Relaxed structures: Pnma ZrPtGe(001) on I41/amd YPO4(100)

3 cells of ZrPtGe(001) on 2 of YPO4(100), with [100] along [010]; the film is strained by +2.8% and +0.9% in the plane and −1.2% along its normal. The learned potential PET-MAD placed the film on the substrate, for up to three pairs of terminations. DFT then relaxed up to 6 Å on each side of the interface, with the rest of the substrate held and the rest of the film rigid, and the same atoms of each slab alone.

The interface (18 Ge, 96 O, 24 P, 18 Pt, 24 Y and 18 Zr atoms), relaxed in r2SCAN+rVV10:
198
Lattice="0 6.8611 0 -12.0437 0 0 0 0 44.8" pbc="T T F"
O -6.538 0 6.791
O -0.516 0 6.791
O -7.014 3.429 6.791
O -0.992 3.429 6.791
P -7.546 0 7.913
P -1.524 0 7.913
O -8.552 1.186 7.902
O -2.53 1.186 7.902
O -11.021 2.244 7.902
O -4.999 2.244 7.902
P -12.027 3.431 7.912
P -6.005 3.431 7.912
O -11.023 4.618 7.898
O -5.001 4.618 7.898
O -8.551 5.674 7.899
O -2.529 5.674 7.899
Y -10.633 0 8.033
Y -4.612 0 8.033
Y -8.941 3.431 8.035
Y -2.919 3.431 8.035
O -6.895 3.432 9.201
O -0.873 3.432 9.201
O -6.655 6.86 9.201
O -0.633 6.86 9.201
O -9.563 3.433 10.218
O -3.541 3.433 10.218
O -10.011 6.859 10.219
O -3.989 6.859 10.219
P -9.042 0 11.419
Y -6.04 0.001 11.415
P -3.02 0 11.419
Y -0.018 0.001 11.415
O -8.088 1.206 11.42
O -2.066 1.206 11.42
O -11.485 2.226 11.421
O -5.463 2.226 11.421
P -10.53 3.431 11.42
Y -7.51 3.432 11.414
P -4.508 3.431 11.42
Y -1.488 3.432 11.414
O -11.486 4.636 11.423
O -5.464 4.636 11.423
O -8.086 5.656 11.422
O -2.064 5.656 11.422
O -9.989 0 12.629
O -3.967 0 12.629
O -9.582 3.431 12.629
O -3.56 3.431 12.629
O -6.571 0 13.653
O -0.549 0 13.653
O -6.978 3.431 13.653
O -0.956 3.431 13.653
Y -10.538 0 14.856
P -7.527 0 14.856
Y -4.516 0 14.856
P -1.505 0 14.856
O -8.484 1.204 14.856
O -2.462 1.204 14.856
O -11.087 2.227 14.856
O -5.065 2.227 14.856
Y -9.033 3.431 14.856
P -6.022 3.431 14.856
Y -3.011 3.431 14.856
P 0 3.431 14.856
O -11.087 4.634 14.856
O -5.065 4.634 14.856
O -8.484 5.658 14.856
O -2.462 5.658 14.856
O -6.571 0 16.06
O -0.549 0 16.06
O -6.978 3.431 16.06
O -0.956 3.431 16.06
O -9.989 0 17.083
O -3.967 0 17.083
O -9.582 3.431 17.083
O -3.56 3.431 17.083
P -9.033 0 18.287
Y -6.022 0 18.287
P -3.011 0 18.287
Y 0 0 18.287
O -8.076 1.204 18.287
O -2.054 1.204 18.287
O -11.495 2.227 18.287
O -5.473 2.227 18.287
P -10.538 3.431 18.287
Y -7.527 3.431 18.287
P -4.516 3.431 18.287
Y -1.505 3.431 18.287
O -11.495 4.634 18.287
O -5.473 4.634 18.287
O -8.076 5.658 18.287
O -2.054 5.658 18.287
O -9.989 0 19.49
O -3.967 0 19.49
O -9.582 3.431 19.49
O -3.56 3.431 19.49
O -6.571 0 20.514
O -0.549 0 20.514
O -6.978 3.431 20.514
O -0.956 3.431 20.514
Y -10.54 0.001 21.708
P -7.523 0.005 21.727
P -1.505 0.002 21.722
O -8.485 1.207 21.706
O -2.47 1.202 21.703
O -11.079 2.229 21.729
O -5.068 2.221 21.717
Y -9.026 3.429 21.73
P -6.035 3.42 21.74
Y -3.027 3.423 21.714
P -0.007 3.423 21.721
O -5.074 4.627 21.749
O -8.477 5.655 21.729
O -2.459 5.651 21.727
Y -4.522 6.857 21.706
O -11.094 4.629 21.753
O -6.562 0.022 22.932
O -0.541 0.023 22.921
O -0.992 3.396 22.908
O -6.987 3.397 22.955
O -9.962 0.047 23.89
O -3.961 0.021 23.898
O -3.593 3.34 23.979
O -9.543 3.432 24.009
O -11.59 4.629 25.006
O -2 5.626 25.038
O -11.522 2.228 25.08
Y -1.529 3.389 25.098
P -10.608 3.459 25.113
O -5.494 4.611 25.125
O -8.04 5.659 25.051
P -2.988 6.804 25.097
P -9.029 6.854 25.119
O -8.054 1.202 25.185
O -2.046 1.164 25.164
P -4.508 3.437 25.214
Y -5.988 6.84 25.184
Y -11.996 6.856 25.163
Y -7.577 3.45 25.27
O -5.469 2.239 25.373
O -3.959 6.698 26.267
O -9.99 6.758 26.289
O -9.797 3.57 26.421
O -3.462 3.57 26.364
Pt -7.829 5.677 28.028
Ge -0.602 1.879 28.156
Pt -4.756 5.736 28.227
Pt -0.539 6.22 28.177
Ge -8.385 1.541 28.373
Ge -4.638 1.567 28.471
Zr -10.272 3.499 28.566
Zr -2.917 3.558 28.55
Zr -6.489 3.554 28.986
Zr -10.493 0.306 29.708
Zr -2.568 0.297 29.772
Zr -6.519 0.181 29.905
Ge -0.495 4.846 30.166
Ge -8.63 5.11 30.309
Ge -4.495 5.089 30.506
Pt -0.467 2.378 30.659
Pt -8.549 2.489 30.792
Pt -4.481 2.469 30.875
Pt -10.586 4.434 31.693
Pt -6.581 4.462 31.719
Pt -2.442 4.454 31.694
Ge -10.566 1.757 32.13
Ge -6.542 1.792 32.185
Ge -2.432 1.768 32.15
Zr -0.487 6.606 32.512
Zr -8.547 6.692 32.601
Zr -4.5 6.751 32.663
Zr -8.526 3.279 33.645
Zr -4.512 3.279 33.645
Zr -0.497 3.279 33.645
Ge -10.534 5.186 34.127
Ge -6.519 5.186 34.127
Ge -2.505 5.186 34.127
Pt -10.533 0.969 34.557
Pt -6.518 0.969 34.557
Pt -2.504 0.969 34.557
Pt -8.527 5.886 35.504
Pt -4.512 5.886 35.504
Pt -0.498 5.886 35.504
Ge -8.528 1.648 35.856
Ge -4.513 1.648 35.856
Ge -0.499 1.648 35.856
Zr -10.537 3.746 36.571
Zr -6.522 3.746 36.571
Zr -2.508 3.746 36.571
Zr -10.539 0.161 37.417
Zr -6.524 0.161 37.417
Zr -2.51 0.161 37.417
Pt -8.524 2.576 38.069
Pt -4.509 2.576 38.069
Pt -0.494 2.576 38.069
Ge -8.53 5.195 38.072
Ge -4.516 5.195 38.072
Ge -0.501 5.195 38.072

The strained slab of Pnma ZrPtGe(001) alone (18 Ge, 18 Pt and 18 Zr atoms), relaxed in r2SCAN+rVV10:
54
Lattice="0 6.8611 0 -12.0437 0 0 0 0 23.04" pbc="T T F"
Ge -8.504 1.699 6.605
Ge -4.49 1.7 6.605
Ge -0.475 1.7 6.605
Pt -8.501 5.939 6.586
Pt -4.489 5.94 6.586
Pt -0.474 5.942 6.586
Zr -10.511 3.575 7.225
Zr -6.498 3.577 7.224
Zr -2.483 3.576 7.224
Zr -10.511 0.268 8.127
Zr -6.497 0.268 8.127
Zr -2.483 0.268 8.127
Ge -8.505 5.032 8.788
Ge -4.49 5.031 8.787
Ge -0.475 5.031 8.786
Pt -8.504 2.417 9.126
Pt -4.489 2.417 9.126
Pt -0.475 2.417 9.126
Pt -10.512 4.373 10.083
Pt -6.497 4.374 10.083
Pt -2.483 4.374 10.083
Ge -10.511 1.726 10.527
Ge -6.497 1.726 10.528
Ge -2.482 1.726 10.528
Zr -8.504 6.667 10.995
Zr -4.489 6.667 10.995
Zr -0.475 6.667 10.995
Zr -8.504 3.241 12.027
Zr -4.489 3.241 12.027
Zr -0.474 3.241 12.027
Ge -10.511 5.148 12.508
Ge -6.496 5.148 12.508
Ge -2.482 5.148 12.508
Pt -10.51 0.931 12.938
Pt -6.495 0.931 12.938
Pt -2.481 0.931 12.938
Pt -8.504 5.848 13.885
Pt -4.49 5.848 13.885
Pt -0.475 5.848 13.885
Ge -8.505 1.61 14.237
Ge -4.49 1.61 14.237
Ge -0.476 1.61 14.237
Zr -10.514 3.708 14.952
Zr -6.5 3.708 14.952
Zr -2.485 3.708 14.952
Zr -10.516 0.123 15.798
Zr -6.502 0.123 15.798
Zr -2.487 0.123 15.798
Pt -8.501 2.538 16.451
Pt -4.486 2.538 16.451
Pt -0.472 2.538 16.451
Ge -8.508 5.157 16.453
Ge -4.493 5.157 16.453
Ge -0.479 5.157 16.453

The interface (18 Ge, 96 O, 24 P, 18 Pt, 24 Y and 18 Zr atoms), relaxed in r2SCAN+rVV10:
198
Lattice="0 6.8611 0 -12.0437 0 0 0 0 44.8" pbc="T T F"
O -6.538 0 6.593
O -0.516 0 6.593
O -7.014 3.429 6.594
O -0.992 3.429 6.594
P -7.546 0 7.715
P -1.524 0 7.715
O -8.552 1.186 7.704
O -2.53 1.186 7.704
O -11.021 2.244 7.704
O -4.999 2.244 7.704
P -12.027 3.431 7.714
P -6.005 3.431 7.714
O -11.023 4.618 7.7
O -5.001 4.618 7.7
O -8.551 5.674 7.702
O -2.529 5.674 7.702
Y -10.633 0 7.835
Y -4.612 0 7.835
Y -8.941 3.431 7.838
Y -2.919 3.431 7.838
O -6.895 3.432 9.003
O -0.873 3.432 9.003
O -6.655 6.86 9.003
O -0.633 6.86 9.003
O -9.563 3.433 10.021
O -3.541 3.433 10.021
O -10.011 6.859 10.021
O -3.989 6.859 10.021
P -9.042 0 11.221
Y -6.04 0.001 11.218
P -3.02 0 11.221
Y -0.018 0.001 11.218
O -8.088 1.206 11.223
O -2.066 1.206 11.223
O -11.485 2.226 11.223
O -5.463 2.226 11.223
P -10.53 3.431 11.222
Y -7.51 3.432 11.217
P -4.508 3.431 11.222
Y -1.488 3.432 11.217
O -11.486 4.636 11.226
O -5.464 4.636 11.226
O -8.086 5.656 11.224
O -2.064 5.656 11.224
O -9.989 0 12.432
O -3.967 0 12.432
O -9.582 3.431 12.432
O -3.56 3.431 12.432
O -6.571 0 13.455
O -0.549 0 13.455
O -6.978 3.431 13.455
O -0.956 3.431 13.455
Y -10.538 0 14.659
P -7.527 0 14.659
Y -4.516 0 14.659
P -1.505 0 14.659
O -8.484 1.204 14.659
O -2.462 1.204 14.659
O -11.087 2.227 14.659
O -5.065 2.227 14.659
Y -9.033 3.431 14.659
P -6.022 3.431 14.659
Y -3.011 3.431 14.659
P 0 3.431 14.659
O -11.087 4.634 14.659
O -5.065 4.634 14.659
O -8.484 5.658 14.659
O -2.462 5.658 14.659
O -6.571 0 15.862
O -0.549 0 15.862
O -6.978 3.431 15.862
O -0.956 3.431 15.862
O -9.989 0 16.886
O -3.967 0 16.886
O -9.582 3.431 16.886
O -3.56 3.431 16.886
P -9.033 0 18.089
Y -6.022 0 18.089
P -3.011 0 18.089
Y 0 0 18.089
O -8.076 1.204 18.089
O -2.054 1.204 18.089
O -11.495 2.227 18.089
O -5.473 2.227 18.089
P -10.538 3.431 18.089
Y -7.527 3.431 18.089
P -4.516 3.431 18.089
Y -1.505 3.431 18.089
O -11.495 4.634 18.089
O -5.473 4.634 18.089
O -8.076 5.658 18.089
O -2.054 5.658 18.089
O -9.989 0 19.293
O -3.967 0 19.293
O -9.582 3.431 19.293
O -3.56 3.431 19.293
O -6.571 0 20.316
O -0.549 0 20.316
O -6.978 3.431 20.316
O -0.956 3.431 20.316
P -7.513 0.007 21.542
Y -4.514 0 21.516
P -1.488 0.017 21.544
O -8.493 1.197 21.523
O -2.474 1.204 21.512
O -11.066 2.22 21.49
O -5.05 2.222 21.489
P -12.04 3.409 21.518
Y -9.019 3.423 21.498
P -6.022 3.413 21.529
Y -3.007 3.43 21.494
O -5.076 4.63 21.549
Y -10.542 6.856 21.545
O -11.093 4.623 21.555
O -8.465 5.653 21.565
O -2.444 5.662 21.565
O -6.546 0.049 22.741
O -0.518 0.073 22.735
O -0.97 3.35 22.712
O -6.979 3.362 22.736
O -9.555 3.332 23.721
O -3.566 3.381 23.71
O -9.989 0 23.809
O -3.998 0.061 23.761
O -11.578 4.637 24.683
O -1.953 5.647 24.66
P -10.578 3.491 24.848
O -5.556 4.624 24.829
O -7.949 5.615 24.824
Y -1.518 3.426 24.905
P -4.523 3.494 24.905
P -2.954 6.782 24.878
O -8.082 1.142 25.048
O -2.074 1.179 25.013
O -5.402 2.238 25.049
O -11.482 2.253 25.013
Y -7.558 3.386 24.996
P -8.979 6.75 24.956
Y -5.963 6.851 25.042
Y -12.011 6.851 25.133
O -9.681 3.782 26.065
O -3.525 3.77 26.054
O -3.824 6.473 26.121
O -9.874 6.497 26.192
Pt -6.766 2.099 27.716
Pt -2.158 1.727 27.89
Pt -11.41 1.852 27.905
Zr -10.247 4.93 27.881
Zr -3.322 5.08 27.854
Pt -0.695 6.062 28.088
Pt -5.345 6.74 28.316
Pt -8.3 6.702 28.377
Ge -4.469 2.546 28.547
Ge -9.03 2.46 28.566
Ge -0.826 3.595 28.762
Zr -6.723 4.421 29.101
Zr -10.8 0.983 30.248
Zr -6.771 0.994 30.324
Zr -2.723 1.022 30.272
Ge -4.653 5.858 30.639
Ge -0.748 5.851 30.6
Ge -8.848 5.821 30.663
Pt -8.708 3.23 30.971
Pt -4.812 3.239 30.983
Pt -0.75 3.198 31.193
Pt -6.746 5.282 31.996
Pt -10.836 5.299 32.072
Pt -2.696 5.303 32.083
Ge -10.733 2.659 32.491
Ge -6.761 2.673 32.521
Ge -2.792 2.666 32.508
Zr -8.767 0.679 32.959
Zr -4.753 0.679 32.959
Zr -0.738 0.679 32.959
Zr -8.768 4.045 34.026
Zr -4.754 4.045 34.026
Zr -0.739 4.045 34.026
Ge -10.775 5.992 34.428
Ge -6.761 5.992 34.428
Ge -2.746 5.992 34.428
Pt -10.775 1.86 34.909
Pt -6.761 1.86 34.909
Pt -2.746 1.86 34.909
Pt -8.767 6.72 35.715
Pt -4.753 6.72 35.715
Pt -0.738 6.72 35.715
Ge -8.77 2.555 36.517
Ge -4.755 2.555 36.517
Ge -0.741 2.555 36.517
Zr -10.777 4.53 36.801
Zr -6.762 4.53 36.801
Zr -2.747 4.53 36.801
Zr -10.78 0.823 37.566
Zr -6.766 0.823 37.566
Zr -2.751 0.823 37.566
Ge -8.768 5.917 38.207
Ge -4.754 5.917 38.207
Ge -0.739 5.917 38.207

The strained slab of Pnma ZrPtGe(001) alone (18 Ge, 18 Pt and 18 Zr atoms), relaxed in r2SCAN+rVV10:
54
Lattice="0 6.8611 0 -12.0437 0 0 0 0 24" pbc="T T F"
Pt -10.764 1.586 6.735
Pt -6.748 1.586 6.735
Pt -2.735 1.584 6.735
Ge -8.756 2.78 7.322
Ge -4.741 2.78 7.322
Ge -0.728 2.779 7.322
Pt -8.757 6.604 7.514
Pt -4.743 6.603 7.514
Pt -0.727 6.604 7.514
Zr -10.764 4.557 8.123
Zr -6.749 4.558 8.123
Zr -2.734 4.558 8.123
Zr -10.764 0.956 9.208
Zr -6.75 0.956 9.208
Zr -2.736 0.956 9.208
Ge -8.756 5.809 9.798
Ge -4.742 5.809 9.798
Ge -0.727 5.81 9.798
Pt -8.757 3.134 9.946
Pt -4.742 3.134 9.946
Pt -0.728 3.134 9.946
Pt -10.764 5.141 11.074
Pt -6.749 5.141 11.074
Pt -2.734 5.14 11.074
Ge -10.764 2.562 11.5
Ge -6.749 2.562 11.5
Ge -2.734 2.562 11.5
Zr -8.756 0.623 11.987
Zr -4.741 0.623 11.987
Zr -0.727 0.623 11.987
Zr -8.757 3.989 13.054
Zr -4.742 3.989 13.054
Zr -0.728 3.989 13.054
Ge -10.764 5.936 13.455
Ge -6.749 5.936 13.455
Ge -2.735 5.936 13.455
Pt -10.764 1.804 13.937
Pt -6.749 1.804 13.937
Pt -2.735 1.804 13.937
Pt -8.756 6.664 14.742
Pt -4.741 6.664 14.742
Pt -0.727 6.664 14.742
Ge -8.759 2.499 15.545
Ge -4.744 2.499 15.545
Ge -0.73 2.499 15.545
Zr -10.765 4.474 15.828
Zr -6.75 4.474 15.828
Zr -2.736 4.474 15.828
Zr -10.769 0.767 16.593
Zr -6.754 0.767 16.593
Zr -2.74 0.767 16.593
Ge -8.757 5.86 17.235
Ge -4.743 5.86 17.235
Ge -0.728 5.86 17.235

The interface (18 Ge, 96 O, 24 P, 18 Pt, 24 Y and 18 Zr atoms), relaxed in r2SCAN+rVV10:
198
Lattice="0 6.8611 0 -12.0437 0 0 0 0 44.8" pbc="T T F"
O -6.538 0 6.58
O -0.516 0 6.58
O -7.014 3.429 6.58
O -0.992 3.429 6.58
P -7.546 0 7.701
P -1.524 0 7.701
O -8.552 1.186 7.691
O -2.53 1.186 7.691
O -11.021 2.244 7.69
O -4.999 2.244 7.69
P -12.027 3.431 7.7
P -6.005 3.431 7.7
O -11.023 4.618 7.686
O -5.001 4.618 7.686
O -8.551 5.674 7.688
O -2.529 5.674 7.688
Y -10.633 0 7.821
Y -4.612 0 7.821
Y -8.941 3.431 7.824
Y -2.919 3.431 7.824
O -6.895 3.432 8.989
O -0.873 3.432 8.989
O -6.655 6.86 8.989
O -0.633 6.86 8.989
O -9.563 3.433 10.007
O -3.541 3.433 10.007
O -10.011 6.859 10.007
O -3.989 6.859 10.007
P -9.042 0 11.207
Y -6.04 0.001 11.204
P -3.02 0 11.207
Y -0.018 0.001 11.204
O -8.088 1.206 11.209
O -2.066 1.206 11.209
O -11.485 2.226 11.209
O -5.463 2.226 11.209
P -10.53 3.431 11.209
Y -7.51 3.432 11.203
P -4.508 3.431 11.209
Y -1.488 3.432 11.203
O -11.486 4.636 11.212
O -5.464 4.636 11.212
O -8.086 5.656 11.21
O -2.064 5.656 11.21
O -9.989 0 12.418
O -3.967 0 12.418
O -9.582 3.431 12.418
O -3.56 3.431 12.418
O -6.571 0 13.441
O -0.549 0 13.441
O -6.978 3.431 13.441
O -0.956 3.431 13.441
Y -10.538 0 14.645
P -7.527 0 14.645
Y -4.516 0 14.645
P -1.505 0 14.645
O -8.484 1.204 14.645
O -2.462 1.204 14.645
O -11.087 2.227 14.645
O -5.065 2.227 14.645
Y -9.033 3.431 14.645
P -6.022 3.431 14.645
Y -3.011 3.431 14.645
P 0 3.431 14.645
O -11.087 4.634 14.645
O -5.065 4.634 14.645
O -8.484 5.658 14.645
O -2.462 5.658 14.645
O -6.571 0 15.848
O -0.549 0 15.848
O -6.978 3.431 15.848
O -0.956 3.431 15.848
O -9.989 0 16.872
O -3.967 0 16.872
O -9.582 3.431 16.872
O -3.56 3.431 16.872
P -9.033 0 18.076
Y -6.022 0 18.076
P -3.011 0 18.076
Y 0 0 18.076
O -8.076 1.204 18.076
O -2.054 1.204 18.076
O -11.495 2.227 18.076
O -5.473 2.227 18.076
P -10.538 3.431 18.076
Y -7.527 3.431 18.076
P -4.516 3.431 18.076
Y -1.505 3.431 18.076
O -11.495 4.634 18.076
O -5.473 4.634 18.076
O -8.076 5.658 18.076
O -2.054 5.658 18.076
O -9.989 0 19.279
O -3.967 0 19.279
O -9.582 3.431 19.279
O -3.56 3.431 19.279
O -6.571 0 20.302
O -0.549 0 20.302
O -6.978 3.431 20.302
O -0.956 3.431 20.302
P -7.52 0.003 21.515
O -8.486 1.205 21.512
O -2.459 1.204 21.526
O -11.087 2.224 21.514
O -5.059 2.228 21.52
Y -9.048 3.435 21.505
P -6.026 3.426 21.504
Y -3.001 3.433 21.496
P -0.005 3.428 21.522
O -11.093 4.635 21.504
O -5.068 4.631 21.52
O -8.475 5.655 21.509
O -2.454 5.654 21.511
Y -10.534 6.857 21.491
Y -4.512 6.856 21.526
P -1.497 6.86 21.519
O -6.55 0.01 22.712
O -7.018 3.419 22.683
O -0.949 3.425 22.742
O -0.538 6.857 22.728
O -3.522 3.51 23.727
O -9.99 6.786 23.68
O -9.672 3.512 23.767
O -3.931 6.778 23.761
O -5.474 2.239 24.724
O -8.098 1.2 24.836
P -4.597 3.489 24.826
O -5.596 4.649 24.785
Y -7.558 3.405 24.869
O -7.989 5.67 24.919
P -9.019 6.823 24.894
Y -11.979 0.005 24.957
Y -5.988 0.033 24.969
O -2.077 1.166 24.974
Y -1.598 3.388 25.019
P -10.535 3.474 25.042
O -1.976 5.641 25.046
P -3.018 6.789 25.012
O -11.461 2.237 25.068
O -11.584 4.606 25.175
O -3.771 3.582 26.116
O -9.973 6.76 26.067
O -9.459 3.583 26.152
O -4.01 6.722 26.171
Ge -6.489 1.751 27.733
Ge -2.188 1.654 27.909
Ge -10.452 1.472 28.09
Zr -8.648 3.416 28.285
Zr -4.272 3.444 28.257
Zr -0.25 3.424 28.553
Zr -4.358 0.285 28.956
Zr -0.398 0.193 29.348
Zr -8.329 0.251 29.264
Ge -6.375 5.083 29.387
Ge -2.374 5.12 29.495
Ge -10.384 5.163 29.585
Pt -6.375 2.528 30.152
Pt -2.375 2.516 30.295
Pt -10.373 2.453 30.436
Pt -8.368 4.48 31.092
Pt -4.391 4.497 31.079
Pt -0.355 4.485 31.155
Ge -4.403 1.712 31.484
Ge -8.309 1.744 31.582
Ge -0.386 1.756 31.613
Zr -6.355 6.613 31.892
Zr -2.389 6.645 31.955
Zr -10.377 6.666 32.004
Zr -6.356 3.309 33.002
Zr -2.399 3.316 33.041
Zr -10.369 3.328 33.078
Ge -8.38 5.257 33.543
Ge -4.365 5.257 33.543
Ge -0.351 5.257 33.543
Pt -8.381 0.985 33.943
Pt -4.366 0.985 33.943
Pt -0.351 0.985 33.943
Pt -10.385 5.815 35.075
Pt -6.371 5.815 35.075
Pt -2.356 5.815 35.075
Ge -10.389 1.6 35.229
Ge -6.375 1.6 35.229
Ge -2.36 1.6 35.229
Zr -8.384 3.584 35.792
Zr -4.37 3.584 35.792
Zr -0.355 3.584 35.792
Zr -8.381 0.341 36.935
Zr -4.367 0.341 36.935
Zr -0.352 0.341 36.935
Pt -10.387 2.425 37.508
Pt -6.373 2.425 37.508
Pt -2.358 2.425 37.508
Ge -10.388 5.409 37.67
Ge -6.373 5.409 37.67
Ge -2.359 5.409 37.67
Pt -8.382 4.236 38.28
Pt -4.367 4.236 38.28
Pt -0.353 4.236 38.28

The strained slab of Pnma ZrPtGe(001) alone (18 Ge, 18 Pt and 18 Zr atoms), relaxed in r2SCAN+rVV10:
54
Lattice="0 6.8611 0 -12.0437 0 0 0 0 24" pbc="T T F"
Ge -10.364 1.634 6.788
Ge -6.349 1.634 6.788
Ge -2.335 1.634 6.788
Zr -8.357 3.41 7.386
Zr -4.342 3.41 7.386
Zr -0.328 3.41 7.386
Zr -8.357 0.254 8.171
Zr -4.342 0.254 8.171
Zr -0.327 0.254 8.171
Ge -10.364 5.132 8.43
Ge -6.349 5.132 8.43
Ge -2.335 5.132 8.43
Pt -10.364 2.47 9.236
Pt -6.349 2.47 9.236
Pt -2.335 2.47 9.236
Pt -8.357 4.462 10.06
Pt -4.342 4.462 10.06
Pt -0.328 4.462 10.06
Ge -8.356 1.721 10.527
Ge -4.342 1.721 10.527
Ge -0.327 1.721 10.527
Zr -10.363 6.625 10.896
Zr -6.349 6.625 10.896
Zr -2.334 6.625 10.896
Zr -10.364 3.296 11.99
Zr -6.349 3.296 11.99
Zr -2.335 3.296 11.99
Ge -8.355 5.238 12.495
Ge -4.341 5.238 12.495
Ge -0.326 5.238 12.495
Pt -8.356 0.965 12.895
Pt -4.341 0.965 12.895
Pt -0.327 0.965 12.895
Pt -10.361 5.795 14.028
Pt -6.346 5.795 14.028
Pt -2.331 5.795 14.028
Ge -10.365 1.58 14.181
Ge -6.35 1.58 14.181
Ge -2.335 1.58 14.181
Zr -8.36 3.565 14.745
Zr -4.345 3.565 14.745
Zr -0.33 3.565 14.745
Zr -8.357 0.322 15.888
Zr -4.342 0.322 15.888
Zr -0.328 0.322 15.888
Pt -10.362 2.406 16.461
Pt -6.348 2.406 16.461
Pt -2.333 2.406 16.461
Ge -10.363 5.39 16.623
Ge -6.349 5.39 16.623
Ge -2.334 5.39 16.623
Pt -8.357 4.217 17.233
Pt -4.343 4.217 17.233
Pt -0.328 4.217 17.233
